Crystal record: Zr5Ni2Rh (P-4m2)

Zr5Ni2Rh was derived from Ti5Pt3 (P-4m2; itself a constructed crystal) by replacing Ti by Zr, then replacing 66.7% of the Pt by Ni in an ordered pattern, then replacing Pt by Rh.

r2SCAN: meta-GGA DFT (VASP), gave the structure
PBEsol: plane-wave DFT (VASP), relaxed for itself
SevenNet-0: machine-learned potential, relaxed for itself
GAM: plane-wave DFT (VASP), relaxed for itself

Computing times, on virtual CPUs of a shared AMD EPYC server
Method | k-points | One run
r2SCAN (VASP) | 7×7×7 | 4.1 min on 4 CPUs
PBEsol (VASP) | 7×7×7 | 1.9 min on 2 CPUs
GAM (VASP) | 7×7×7 | 3.7 min on 1 CPU
SevenNet-0 | n/a | under 1 s on 1 CPU
One run is the wall time to compute the 8-atom cell from scratch, at fixed geometry with those k-points, plus any analysis of its bands, orbitals and charges, which differs between methods.

The properties listed below are for a state with no moment on Ni. GAM is a nonseparable gradient functional of the Minnesota family, made for molecules, including those with transition metals. The density of states is a broadened average over interpolated bands, and can be 20% or more from the value at the Fermi level itself.

data_Zr5Ni2Rh
_symmetry_space_group_name_H-M 'P-4m2'
_symmetry_Int_Tables_number 115
_cell_length_a 5.296
_cell_length_b 5.296
_cell_length_c 5.15
_cell_angle_alpha 90
_cell_angle_beta 90
_cell_angle_gamma 90
loop_
_atom_site_label
_atom_site_fract_x
_atom_site_fract_y
_atom_site_fract_z
Zr1 0 0 0
Zr2 0.2459 0.5 0.264
Rh1 0 0 0.5
Ni1 0.5 0 0.222

At 0 K, SevenNet-0 finds a vibration that is very soft or unstable.

Method | Formation energy (eV/atom) | Volume per atom (Å³) | Density of states at E_F (states/eV per atom)
r2SCAN | −0.243 | 18.06 | 0.85
PBEsol | −0.261 | 17.56 | 0.91
SevenNet-0 | −0.215 | 18.18 | n/a
GAM | −0.137 | 18.70 | 1.03

It has no band gap in r2SCAN, and the states at the Fermi level are mainly Zr d and Ni d.